Relaxed structures from a DFT study of interstitial Si at the C core of the basal 30° Shockley partial in SiC (P63mc)

They can include metastable forms and reference structures, such as a clean host or a free molecule. Learned potentials proposed many of the starting structures, and made any amorphous part.

The defect in the dipole's cell (C448Si449), relaxed in r2SCAN:
897
Lattice="19.1785 -20.1684 -0.681 18.2296 20.1684 0.7312 0 0 12.3107" pbc="T T T"
C 20.72 -0.324 0.024
Si 17.11 0.271 0.071
C 17.258 -17.963 0.191
Si 20.814 -17.332 0.185
C 20.864 -15.441 0.241
C 19.082 -2.855 0.217
C 24.448 -2.8 0.198
Si 20.84 -2.212 0.166
Si 26.221 -2.135 0.201
C 15.539 -15.44 0.293
Si 19.094 -14.813 0.261
C 19.127 -12.919 0.301
C 24.473 -12.908 0.295
Si 15.576 -12.296 0.345
Si 20.91 -12.29 0.292
Si 26.26 -12.284 0.324
C 20.928 -10.401 0.309
Si 17.371 -9.787 0.328
Si 22.709 -9.759 0.319
C 17.376 -7.899 0.322
C 22.714 -7.86 0.32
Si 20.929 -7.252 0.302
C 20.917 -5.363 0.271
Si 19.129 -4.749 0.279
Si 24.487 -4.695 0.287
Si 13.724 0.223 0.261
C 13.796 -12.907 0.386
C 15.591 -10.414 0.357
C 26.275 -10.386 0.357
Si 12.035 -9.774 0.419
Si 28.061 -9.759 0.412
C 12.039 -7.894 0.426
Si 15.598 -7.288 0.355
Si 26.289 -7.205 0.378
C 15.595 -5.411 0.355
C 26.292 -5.296 0.356
Si 13.816 -4.81 0.429
Si 15.543 -2.3 0.362
C 10.253 -10.383 0.463
C 28.068 -7.85 0.452
Si 10.267 -7.265 0.483
C 10.277 -5.387 0.521
Si 29.903 -4.701 0.532
C 13.802 -2.943 0.45
C 15.438 -0.428 0.461
C 31.68 -5.358 0.581
Si 8.513 -4.741 0.574
C 8.539 -2.851 0.638
C 29.948 -2.804 0.6
Si 10.313 -2.235 0.611
C 3.239 -2.838 0.681
Si 5.022 -2.204 0.683
Si 31.76 -2.196 0.685
C 10.377 -0.342 0.72
C 5.084 -0.309 0.757
C 31.88 -0.301 0.837
Si 3.326 0.319 0.775
Si 8.634 0.3 0.766
Si 35.419 0.315 0.839
Si 30.143 0.343 0.912
C 3.402 2.21 0.854
C 8.754 2.191 0.901
Si 6.981 2.832 0.888
C 7.036 4.724 0.946
Si 5.259 5.361 0.937
C 30.196 2.241 1.029
Si 12.362 2.753 1.023
Si 33.729 2.84 0.964
Si 10.635 5.317 1.009
C 10.661 7.223 1.05
C 14.168 2.011 1.101
Si 28.474 2.974 1.145
C 12.427 4.649 1.054
Si 32.006 5.372 1.081
Si 12.45 7.835 1.111
C 28.481 4.83 1.17
Si 16.033 5.275 1.187
Si 26.701 5.426 1.242
C 16.024 7.187 1.189
C 26.699 7.305 1.24
Si 17.806 7.844 1.244
Si 28.479 7.911 1.192
C 12.455 9.738 1.156
Si 14.241 10.37 1.21
Si 24.928 10.416 1.249
Si 12.475 12.915 1.218
C 24.993 2.254 1.311
C 17.832 4.685 1.282
C 23.171 4.753 1.307
Si 21.391 5.366 1.31
C 21.375 7.259 1.281
Si 23.146 7.901 1.275
C 17.806 9.739 1.256
C 23.148 9.783 1.27
Si 19.589 10.387 1.276
C 14.254 12.274 1.252
C 19.605 12.283 1.299
C 24.941 12.303 1.264
Si 17.829 12.903 1.296
Si 23.168 12.922 1.294
C 17.86 14.795 1.337
C 23.194 14.808 1.333
Si 16.088 15.429 1.329
Si 25.082 0.354 1.438
C 19.679 2.194 1.396
Si 17.877 2.795 1.357
Si 23.216 2.864 1.36
Si 21.426 15.437 1.353
C 16.139 17.326 1.397
Si 17.93 17.959 1.42
C 23.356 -0.3 1.53
Si 19.823 0.298 1.547
C 18.002 19.854 1.499
C 18.087 -0.359 1.616
C 19.916 -17.962 1.713
Si 18.153 -17.334 1.737
C 21.754 -2.831 1.723
Si 23.52 -2.183 1.703
C 18.199 -15.445 1.795
Si 16.432 -14.811 1.833
Si 21.763 -14.809 1.788
C 21.798 -12.912 1.826
Si 18.241 -12.298 1.848
Si 23.583 -12.282 1.836
Si 20.039 -9.777 1.85
C 20.045 -7.885 1.845
C 18.259 -5.397 1.834
C 23.598 -5.334 1.83
Si 21.801 -4.725 1.801
C 27.217 -2.719 1.818
Si 18.19 -2.249 1.755
C 16.46 -12.92 1.873
Si 12.915 -12.277 1.938
C 12.924 -10.4 1.947
C 18.259 -10.414 1.861
C 23.601 -10.388 1.859
Si 14.704 -9.786 1.905
Si 25.385 -9.748 1.891
C 14.709 -7.903 1.904
C 25.392 -7.84 1.907
Si 18.265 -7.278 1.855
Si 23.604 -7.228 1.862
Si 16.478 -4.797 1.885
Si 27.201 -4.652 1.9
C 16.452 -2.921 1.871
C 13.012 -0.44 1.887
Si 9.365 -9.757 2.013
C 9.374 -7.875 2.025
Si 12.93 -7.287 1.959
Si 28.969 -7.223 2.009
C 12.933 -5.416 1.981
C 28.984 -5.318 2.039
Si 12.949 -2.309 2.011
Si 7.604 -7.248 2.07
C 7.623 -5.366 2.111
Si 11.166 -4.77 2.058
Si 5.858 -4.73 2.147
Si 32.588 -4.73 2.146
C 11.177 -2.885 2.119
Si 29.06 -2.16 2.142
Si 14.723 0.077 2.135
C 5.894 -2.838 2.208
C 32.638 -2.832 2.222
Si 2.364 -2.206 2.23
Si 7.673 -2.212 2.198
Si 34.437 -2.208 2.263
C 2.431 -0.311 2.301
C 7.729 -0.319 2.281
Si 0.67 0.316 2.318
Si 5.981 0.316 2.309
Si 11.337 0.256 2.291
Si 27.64 0.553 2.349
C 34.519 -0.312 2.366
Si 32.761 0.325 2.403
C 6.072 2.208 2.406
Si 4.304 2.838 2.407
C 29.277 -0.294 2.457
C 11.477 2.137 2.522
C 32.836 2.215 2.498
Si 9.684 2.798 2.474
C 4.357 4.73 2.464
C 9.732 4.693 2.528
Si 7.948 5.346 2.502
C 7.977 7.249 2.542
Si 31.085 2.86 2.571
C 31.114 4.749 2.624
Si 13.335 5.273 2.628
Si 9.768 7.86 2.59
C 9.775 9.762 2.633
C 27.615 2.372 2.707
C 15.132 4.613 2.707
Si 29.36 5.421 2.703
C 13.348 7.188 2.652
C 29.367 7.299 2.722
Si 15.129 7.826 2.718
Si 11.562 10.385 2.691
C 11.57 12.293 2.739
Si 15.194 2.718 2.823
Si 25.846 2.921 2.822
C 25.818 4.795 2.796
Si 18.723 5.334 2.82
Si 24.044 5.4 2.833
C 18.706 7.23 2.791
C 24.035 7.287 2.813
Si 20.481 7.874 2.814
Si 25.811 7.914 2.785
C 15.133 9.726 2.75
C 20.48 9.762 2.814
C 25.814 9.791 2.781
Si 16.916 10.372 2.792
Si 22.26 10.407 2.813
C 16.932 12.273 2.825
C 22.275 12.298 2.831
Si 15.154 12.902 2.805
Si 20.5 12.913 2.844
C 15.184 14.796 2.849
C 17.007 2.138 2.912
C 22.348 2.226 2.916
Si 20.563 2.835 2.922
C 20.51 4.724 2.854
C 20.53 14.802 2.883
Si 18.76 15.431 2.889
C 18.808 17.326 2.95
C 26.063 -0.245 2.993
Si 22.465 0.331 3.049
C 20.731 -0.324 3.106
Si 20.848 -2.212 3.246
Si 17.268 0.251 3.182
C 17.258 -17.962 3.267
Si 20.814 -17.332 3.262
C 20.864 -15.442 3.318
Si 19.094 -14.813 3.339
C 19.094 -2.861 3.3
C 24.465 -2.786 3.274
Si 26.249 -2.115 3.285
C 15.539 -15.44 3.37
C 19.127 -12.92 3.379
C 24.474 -12.908 3.372
Si 15.576 -12.296 3.423
Si 20.91 -12.291 3.37
Si 26.262 -12.286 3.4
C 15.591 -10.415 3.436
C 20.929 -10.403 3.387
C 26.276 -10.387 3.434
Si 17.371 -9.789 3.406
Si 22.709 -9.76 3.396
C 17.378 -7.903 3.401
C 22.715 -7.863 3.398
Si 15.598 -7.294 3.437
Si 20.931 -7.254 3.381
C 15.597 -5.422 3.439
C 20.922 -5.366 3.351
C 26.294 -5.296 3.431
Si 19.134 -4.755 3.359
Si 24.493 -4.688 3.364
Si 15.578 -2.352 3.44
C 13.796 -12.908 3.464
C 10.252 -10.381 3.541
Si 12.035 -9.773 3.498
Si 28.062 -9.76 3.488
C 12.04 -7.893 3.506
C 28.069 -7.851 3.528
Si 26.289 -7.205 3.455
Si 13.82 -4.798 3.511
C 13.817 -2.93 3.535
C 15.613 -0.478 3.495
Si 10.267 -7.265 3.56
C 10.278 -5.389 3.597
Si 29.902 -4.702 3.614
C 31.679 -5.358 3.659
Si 8.516 -4.74 3.651
C 8.542 -2.852 3.714
C 29.943 -2.806 3.69
Si 10.32 -2.232 3.691
C 3.24 -2.838 3.759
Si 5.023 -2.205 3.76
Si 31.754 -2.192 3.77
C 5.085 -0.31 3.834
C 10.375 -0.345 3.778
Si 8.643 0.298 3.829
C 31.861 -0.298 3.934
Si 3.327 0.318 3.853
Si 35.421 0.315 3.915
C 3.401 2.209 3.931
Si 30.103 0.351 4.007
C 8.758 2.189 3.977
Si 6.986 2.83 3.964
Si 33.729 2.841 4.041
C 7.039 4.723 4.024
Si 5.262 5.36 4.014
C 30.198 2.239 4.113
Si 12.437 2.715 4.126
C 12.446 4.637 4.141
Si 10.651 5.306 4.09
C 10.666 7.218 4.128
Si 28.469 2.93 4.232
Si 32.007 5.372 4.158
Si 12.452 7.835 4.188
C 12.456 9.738 4.231
C 14.288 2.105 4.337
C 28.476 4.806 4.251
Si 16.043 5.293 4.279
Si 26.702 5.421 4.32
C 16.028 7.198 4.263
C 26.7 7.302 4.317
Si 17.809 7.848 4.32
Si 28.479 7.913 4.27
C 17.808 9.741 4.333
C 23.148 9.783 4.347
Si 14.242 10.369 4.286
Si 24.928 10.416 4.327
C 14.254 12.274 4.329
C 24.941 12.303 4.342
Si 12.475 12.915 4.295
C 24.993 2.264 4.386
Si 23.217 2.866 4.436
C 17.84 4.692 4.359
C 23.17 4.754 4.384
Si 21.39 5.367 4.387
C 21.373 7.26 4.357
Si 23.146 7.901 4.352
Si 19.59 10.388 4.353
C 19.606 12.284 4.377
Si 17.829 12.903 4.373
Si 23.168 12.922 4.371
C 17.86 14.795 4.414
C 23.194 14.808 4.411
Si 16.089 15.429 4.406
Si 21.426 15.437 4.431
Si 25.124 0.372 4.501
C 19.698 2.198 4.478
Si 17.899 2.806 4.453
C 16.14 17.325 4.474
Si 17.93 17.959 4.497
C 23.379 -0.289 4.595
Si 19.863 0.304 4.641
C 18.003 19.854 4.575
C 18.152 -0.356 4.722
C 19.915 -17.962 4.79
Si 18.152 -17.334 4.815
C 21.762 -2.827 4.802
Si 18.208 -2.249 4.841
Si 23.527 -2.175 4.778
Si 14.485 0.218 4.815
C 18.198 -15.445 4.873
Si 16.432 -14.812 4.911
Si 21.763 -14.809 4.865
C 21.799 -12.912 4.904
Si 18.241 -12.299 4.926
Si 23.583 -12.282 4.913
C 18.259 -10.414 4.94
C 23.602 -10.388 4.937
Si 20.039 -9.778 4.928
C 20.046 -7.886 4.923
Si 18.266 -7.279 4.933
Si 23.605 -7.228 4.938
C 18.263 -5.399 4.915
C 23.6 -5.334 4.905
Si 21.805 -4.723 4.879
C 27.208 -2.729 4.899
C 16.46 -12.92 4.952
Si 12.916 -12.277 5.015
C 12.924 -10.401 5.025
Si 14.703 -9.786 4.984
Si 25.385 -9.747 4.968
C 14.707 -7.905 4.984
C 25.393 -7.839 4.984
Si 12.931 -7.28 5.039
Si 16.482 -4.8 4.967
Si 27.199 -4.655 4.978
C 16.47 -2.927 4.952
Si 9.366 -9.756 5.091
C 9.375 -7.874 5.104
Si 7.604 -7.247 5.148
Si 28.968 -7.224 5.086
C 12.934 -5.407 5.062
C 28.982 -5.322 5.117
Si 11.164 -4.767 5.135
Si 12.927 -2.262 5.101
C 12.916 -0.48 5.101
C 7.624 -5.365 5.188
Si 5.859 -4.73 5.224
Si 32.59 -4.731 5.223
C 11.166 -2.898 5.197
Si 29.03 -2.148 5.221
C 5.895 -2.838 5.285
C 32.644 -2.835 5.298
Si 2.364 -2.206 5.308
Si 7.676 -2.213 5.273
Si 34.44 -2.208 5.34
Si 11.332 0.247 5.338
C 2.429 -0.311 5.378
C 7.738 -0.319 5.354
C 34.528 -0.313 5.44
Si 0.668 0.316 5.395
Si 5.986 0.316 5.384
C 29.164 -0.263 5.517
Si 32.774 0.326 5.472
C 6.072 2.207 5.481
Si 4.304 2.838 5.483
Si 9.691 2.799 5.544
C 4.358 4.729 5.54
C 11.473 2.14 5.594
C 32.84 2.216 5.576
Si 31.089 2.862 5.645
C 9.732 4.696 5.605
Si 7.949 5.347 5.578
C 7.977 7.25 5.62
C 31.115 4.75 5.701
Si 13.347 5.29 5.708
C 13.348 7.201 5.731
Si 9.768 7.86 5.665
C 9.776 9.763 5.71
C 27.586 2.376 5.78
C 15.153 4.677 5.81
Si 29.361 5.424 5.772
C 29.367 7.3 5.796
Si 15.131 7.834 5.798
C 15.135 9.732 5.827
Si 11.562 10.387 5.768
C 11.571 12.294 5.816
Si 15.202 2.788 5.872
Si 25.831 2.932 5.898
C 20.512 4.727 5.935
C 25.812 4.802 5.876
Si 18.725 5.341 5.904
Si 24.04 5.404 5.911
C 18.706 7.236 5.87
C 24.033 7.289 5.891
Si 20.482 7.876 5.892
Si 25.81 7.914 5.861
C 20.481 9.764 5.892
C 25.814 9.792 5.858
Si 16.918 10.375 5.87
Si 22.261 10.407 5.89
C 16.933 12.274 5.902
C 22.275 12.298 5.908
Si 15.155 12.902 5.882
Si 20.501 12.914 5.921
C 15.185 14.795 5.926
C 17.017 2.175 5.992
C 22.355 2.228 5.998
Si 20.568 2.839 6.007
C 20.529 14.803 5.96
Si 18.759 15.431 5.966
C 18.807 17.327 6.027
C 25.956 -0.283 6.052
Si 22.483 0.334 6.128
Si 27.595 0.557 6.145
C 20.749 -0.32 6.198
Si 17.212 0.281 6.21
C 17.258 -17.963 6.346
Si 20.813 -17.332 6.339
Si 20.854 -2.209 6.329
C 15.517 -0.398 6.264
C 15.539 -15.44 6.449
C 20.864 -15.441 6.396
Si 19.094 -14.813 6.416
C 24.473 -12.907 6.45
Si 20.91 -12.291 6.448
C 20.923 -5.364 6.429
Si 19.136 -4.75 6.439
Si 24.487 -4.694 6.443
C 19.101 -2.856 6.384
C 24.448 -2.798 6.355
Si 26.222 -2.135 6.358
C 13.796 -12.908 6.542
C 19.127 -12.919 6.457
Si 15.576 -12.296 6.501
Si 26.261 -12.283 6.476
C 15.591 -10.414 6.514
C 20.929 -10.402 6.466
C 26.275 -10.385 6.511
Si 17.37 -9.787 6.484
Si 22.71 -9.759 6.474
C 17.375 -7.899 6.479
C 22.716 -7.861 6.476
Si 15.595 -7.287 6.515
Si 20.931 -7.253 6.458
Si 26.289 -7.205 6.533
C 15.592 -5.414 6.515
C 26.292 -5.295 6.511
Si 15.554 -2.274 6.463
C 10.253 -10.382 6.619
Si 12.035 -9.773 6.575
Si 28.061 -9.758 6.565
C 12.039 -7.892 6.582
C 28.068 -7.85 6.606
Si 10.267 -7.262 6.64
Si 13.819 -4.777 6.594
C 13.807 -2.903 6.628
C 10.278 -5.386 6.678
C 31.68 -5.357 6.736
Si 8.515 -4.739 6.729
Si 29.903 -4.701 6.687
C 8.54 -2.85 6.795
C 3.239 -2.837 6.836
C 29.947 -2.803 6.755
Si 5.021 -2.204 6.836
Si 10.318 -2.228 6.756
Si 31.76 -2.196 6.841
C 5.083 -0.309 6.908
C 10.371 -0.34 6.853
Si 3.326 0.319 6.928
Si 8.637 0.301 6.906
C 31.881 -0.301 6.992
Si 35.419 0.315 6.994
C 3.401 2.21 7.008
C 8.751 2.193 7.048
Si 6.981 2.832 7.037
Si 30.144 0.343 7.067
Si 33.729 2.84 7.12
C 7.036 4.725 7.099
Si 5.26 5.362 7.09
C 30.196 2.241 7.184
Si 12.424 2.736 7.176
C 12.44 4.653 7.215
Si 10.646 5.316 7.164
Si 32.006 5.371 7.236
C 10.663 7.225 7.206
Si 28.474 2.974 7.3
C 28.48 4.83 7.325
C 16.032 7.221 7.349
Si 12.45 7.844 7.265
Si 28.479 7.912 7.347
C 12.456 9.744 7.309
C 14.277 2.15 7.365
C 17.839 4.706 7.444
Si 16.046 5.323 7.363
Si 26.7 5.426 7.397
C 21.373 7.261 7.437
C 26.699 7.305 7.395
Si 17.812 7.857 7.401
Si 23.146 7.902 7.431
C 17.811 9.748 7.412
C 23.148 9.784 7.426
Si 14.242 10.372 7.364
Si 19.592 10.391 7.431
Si 24.928 10.416 7.405
C 14.255 12.276 7.407
C 24.94 12.303 7.419
Si 12.475 12.915 7.373
Si 23.168 12.923 7.449
C 24.993 2.255 7.469
Si 17.89 2.816 7.529
Si 23.216 2.866 7.519
C 23.171 4.754 7.464
Si 21.39 5.368 7.468
C 19.607 12.286 7.455
Si 17.83 12.905 7.451
C 17.86 14.796 7.492
C 23.193 14.808 7.488
Si 16.088 15.429 7.484
Si 21.425 15.437 7.508
Si 14.494 0.259 7.589
Si 25.084 0.355 7.6
C 19.689 2.205 7.559
C 16.139 17.326 7.552
Si 17.93 17.959 7.575
C 23.359 -0.297 7.697
Si 19.826 0.308 7.711
C 18.002 19.854 7.654
C 18.093 -0.337 7.779
C 19.916 -17.962 7.868
Si 18.153 -17.334 7.893
Si 21.762 -14.808 7.943
C 21.757 -2.828 7.887
Si 18.187 -2.228 7.909
Si 23.522 -2.182 7.864
C 18.199 -15.445 7.951
Si 16.432 -14.811 7.988
C 16.46 -12.92 8.029
C 21.798 -12.911 7.982
Si 18.241 -12.298 8.003
Si 23.583 -12.281 7.991
C 18.259 -10.412 8.018
C 23.601 -10.387 8.015
Si 20.038 -9.775 8.005
Si 25.385 -9.746 8.046
C 20.043 -7.882 8
Si 18.262 -7.271 8.01
Si 23.604 -7.227 8.018
C 18.254 -5.388 7.99
C 23.598 -5.334 7.987
Si 16.474 -4.771 8.03
Si 21.802 -4.723 7.959
C 16.447 -2.888 7.998
C 27.217 -2.719 7.974
Si 12.916 -12.276 8.093
C 12.924 -10.4 8.102
Si 14.703 -9.784 8.062
C 14.706 -7.901 8.062
C 25.392 -7.839 8.062
Si 12.929 -7.28 8.113
C 12.932 -5.407 8.137
Si 27.201 -4.652 8.055
Si 9.365 -9.757 8.168
C 9.373 -7.875 8.181
Si 7.603 -7.247 8.225
Si 28.969 -7.222 8.164
C 28.984 -5.318 8.194
Si 11.169 -4.757 8.21
Si 12.944 -2.244 8.197
C 7.622 -5.365 8.265
Si 5.856 -4.73 8.301
Si 32.588 -4.729 8.301
C 11.178 -2.868 8.273
Si 7.668 -2.211 8.347
Si 29.06 -2.16 8.297
C 5.891 -2.838 8.362
C 32.638 -2.832 8.377
Si 2.365 -2.206 8.385
Si 34.437 -2.208 8.419
C 12.966 -0.358 8.367
C 7.721 -0.317 8.426
Si 11.263 0.287 8.395
C 2.432 -0.31 8.456
C 34.52 -0.312 8.521
Si 0.67 0.316 8.473
Si 5.975 0.318 8.459
Si 27.642 0.553 8.507
C 29.278 -0.294 8.612
Si 32.761 0.325 8.558
C 6.069 2.21 8.557
Si 4.302 2.84 8.56
Si 9.664 2.818 8.611
C 4.356 4.731 8.618
C 11.438 2.168 8.651
C 32.836 2.215 8.654
Si 31.085 2.86 8.726
C 9.72 4.71 8.679
Si 7.94 5.355 8.654
C 7.973 7.256 8.697
Si 9.764 7.867 8.742
C 31.114 4.749 8.78
Si 13.338 5.303 8.78
C 13.345 7.21 8.808
C 9.775 9.767 8.787
Si 11.562 10.389 8.846
C 27.615 2.373 8.863
Si 15.16 2.8 8.911
C 15.141 4.687 8.881
Si 29.36 5.421 8.858
C 29.367 7.299 8.877
Si 15.131 7.84 8.879
Si 25.811 7.915 8.94
C 15.134 9.737 8.908
C 25.814 9.792 8.936
Si 16.918 10.377 8.949
C 11.571 12.296 8.894
Si 25.846 2.922 8.979
C 20.51 4.728 9.015
C 25.818 4.796 8.952
Si 18.724 5.343 8.984
Si 24.044 5.401 8.989
C 18.706 7.239 8.951
C 24.035 7.288 8.969
Si 20.482 7.878 8.971
C 20.482 9.765 8.97
Si 22.261 10.408 8.968
C 16.933 12.276 8.98
C 22.275 12.299 8.986
Si 15.155 12.903 8.961
Si 20.501 12.915 8.999
C 15.184 14.797 9.004
C 20.53 14.803 9.038
Si 18.76 15.431 9.044
C 16.981 2.189 9.068
C 22.346 2.228 9.076
Si 20.56 2.839 9.085
C 18.808 17.327 9.105
C 26.065 -0.245 9.151
Si 22.453 0.332 9.213
C 15.453 -0.382 9.259
C 20.711 -0.319 9.274
Si 17.143 0.295 9.28
C 17.259 -17.962 9.423
Si 20.814 -17.332 9.418
C 24.466 -2.786 9.432
Si 20.837 -2.207 9.406
Si 26.25 -2.115 9.442
C 15.54 -15.44 9.526
C 20.864 -15.441 9.474
Si 19.094 -14.813 9.494
C 19.127 -12.919 9.534
C 24.472 -12.906 9.528
Si 20.909 -12.29 9.526
C 20.928 -10.4 9.543
Si 20.928 -7.25 9.536
C 20.916 -5.361 9.506
Si 19.127 -4.743 9.514
Si 24.493 -4.688 9.52
C 19.08 -2.848 9.458
Si 15.538 -2.243 9.519
C 13.797 -12.907 9.619
Si 15.577 -12.296 9.579
Si 26.259 -12.282 9.555
C 15.591 -10.414 9.591
C 26.275 -10.384 9.589
Si 17.37 -9.785 9.561
Si 22.708 -9.758 9.552
Si 28.061 -9.757 9.643
C 17.375 -7.896 9.555
C 22.713 -7.86 9.553
Si 15.597 -7.281 9.59
Si 26.289 -7.205 9.61
C 15.594 -5.402 9.587
C 26.294 -5.295 9.587
C 10.252 -10.381 9.696
Si 12.034 -9.773 9.652
C 12.038 -7.893 9.658
C 28.069 -7.849 9.683
Si 10.266 -7.263 9.713
C 10.276 -5.383 9.749
Si 13.818 -4.79 9.662
C 13.806 -2.918 9.695
C 31.679 -5.358 9.814
Si 8.511 -4.74 9.805
Si 29.902 -4.702 9.77
C 29.944 -2.806 9.845
Si 10.302 -2.232 9.831
C 8.533 -2.851 9.869
C 3.239 -2.837 9.914
Si 5.021 -2.204 9.915
Si 31.755 -2.192 9.925
C 10.33 -0.337 9.911
Si 13.888 0.26 9.922
C 5.085 -0.309 9.99
Si 3.327 0.319 10.008
Si 8.604 0.307 9.976
C 31.861 -0.298 10.089
Si 35.421 0.315 10.07
C 3.401 2.211 10.087
C 8.742 2.198 10.124
Si 6.973 2.837 10.116
Si 30.104 0.351 10.163
Si 12.36 2.79 10.232
Si 33.73 2.841 10.196
C 7.033 4.729 10.177
Si 10.628 5.333 10.24
Si 5.257 5.364 10.169
C 14.151 2.126 10.345
C 30.199 2.239 10.268
C 12.412 4.68 10.287
Si 32.007 5.372 10.313
C 10.656 7.234 10.284
Si 12.447 7.843 10.343
Si 28.469 2.931 10.387
C 28.476 4.806 10.407
Si 16.037 5.307 10.435
C 16.028 7.21 10.429
Si 28.479 7.914 10.425
C 12.455 9.744 10.389
Si 14.241 10.373 10.444
C 24.992 2.264 10.542
C 17.833 4.7 10.522
C 23.17 4.755 10.541
Si 21.391 5.368 10.544
Si 26.703 5.421 10.475
C 21.374 7.261 10.514
C 26.7 7.302 10.473
Si 17.809 7.853 10.48
Si 23.146 7.902 10.508
C 17.809 9.746 10.49
C 23.148 9.784 10.503
Si 19.591 10.39 10.509
Si 24.928 10.417 10.482
C 14.254 12.276 10.486
C 19.606 12.286 10.532
C 24.94 12.303 10.497
Si 12.475 12.916 10.451
Si 17.83 12.904 10.529
Si 23.168 12.923 10.527
C 19.675 2.202 10.636
Si 17.875 2.809 10.598
Si 23.215 2.866 10.593
C 17.86 14.796 10.57
C 23.193 14.808 10.566
Si 16.089 15.429 10.562
Si 21.425 15.437 10.587
C 16.14 17.325 10.629
Si 25.12 0.371 10.657
Si 17.93 17.959 10.652
C 18.003 19.854 10.73
C 23.374 -0.29 10.751
Si 19.79 0.306 10.79
C 19.916 -17.962 10.946
Si 23.523 -2.175 10.933
C 18.035 -0.34 10.858
Si 18.152 -17.334 10.97
C 18.198 -15.445 11.028
Si 21.762 -14.808 11.021
Si 21.802 -4.722 11.033
C 21.756 -2.827 10.956
Si 18.171 -2.226 10.986
Si 16.432 -14.812 11.066
C 16.46 -12.92 11.107
C 21.798 -12.911 11.059
Si 18.241 -12.298 11.081
Si 23.583 -12.281 11.069
C 18.259 -10.412 11.094
C 23.601 -10.387 11.093
Si 14.704 -9.784 11.138
Si 20.036 -9.773 11.083
Si 25.385 -9.746 11.124
C 14.707 -7.9 11.136
C 20.04 -7.879 11.078
C 25.392 -7.838 11.14
Si 18.258 -7.267 11.087
Si 23.604 -7.227 11.094
C 18.245 -5.379 11.067
C 23.598 -5.334 11.06
Si 16.462 -4.757 11.11
Si 27.199 -4.656 11.134
C 16.417 -2.851 11.086
C 27.209 -2.73 11.055
Si 12.916 -12.276 11.17
C 12.925 -10.4 11.179
Si 9.366 -9.756 11.246
Si 12.928 -7.286 11.189
Si 28.968 -7.224 11.242
C 12.928 -5.413 11.209
Si 12.926 -2.329 11.248
C 12.855 -0.449 11.223
C 9.375 -7.873 11.258
Si 7.603 -7.247 11.303
C 7.623 -5.365 11.343
C 28.982 -5.322 11.273
Si 11.158 -4.773 11.287
C 11.159 -2.889 11.347
Si 5.857 -4.73 11.379
Si 32.59 -4.731 11.378
C 5.893 -2.838 11.441
Si 7.672 -2.211 11.429
Si 29.031 -2.148 11.376
C 32.644 -2.835 11.453
Si 2.364 -2.206 11.464
Si 34.44 -2.208 11.495
C 2.43 -0.31 11.535
C 7.734 -0.316 11.516
Si 5.981 0.317 11.544
Si 11.181 0.272 11.464
C 34.528 -0.313 11.596
Si 0.668 0.316 11.551
Si 32.774 0.326 11.627
C 6.072 2.209 11.639
Si 4.303 2.839 11.64
C 29.164 -0.263 11.672
C 11.434 2.151 11.726
C 32.841 2.216 11.731
Si 9.653 2.815 11.696
C 4.357 4.731 11.696
Si 7.938 5.354 11.734
Si 31.089 2.862 11.8
C 9.719 4.706 11.757
C 7.973 7.254 11.775
Si 9.763 7.867 11.822
C 27.586 2.376 11.935
Si 15.143 2.71 11.941
C 15.123 4.624 11.938
C 31.116 4.75 11.856
Si 13.332 5.288 11.853
Si 29.362 5.424 11.928
C 13.345 7.198 11.885
C 9.774 9.766 11.867
Si 11.562 10.387 11.925
C 25.813 4.802 12.031
C 18.706 7.233 12.028
C 24.034 7.289 12.046
C 29.368 7.3 11.951
Si 15.128 7.832 11.956
Si 20.482 7.876 12.049
Si 25.811 7.915 12.017
C 15.133 9.731 11.986
C 20.481 9.764 12.048
C 25.814 9.792 12.013
Si 16.917 10.374 12.026
Si 22.26 10.407 12.046
C 11.571 12.294 11.973
Si 15.155 12.902 12.039
C 16.963 2.157 12.136
Si 25.832 2.932 12.053
C 20.51 4.725 12.09
Si 18.723 5.337 12.057
Si 24.041 5.404 12.066
C 16.932 12.274 12.058
C 22.275 12.298 12.064
Si 20.5 12.914 12.077
C 15.185 14.795 12.082
C 20.529 14.802 12.116
Si 18.759 15.431 12.122
C 25.956 -0.284 12.204
C 22.347 2.226 12.151
Si 20.56 2.835 12.158
C 18.807 17.327 12.183
Si 22.464 0.331 12.274
Si 27.595 0.557 12.298
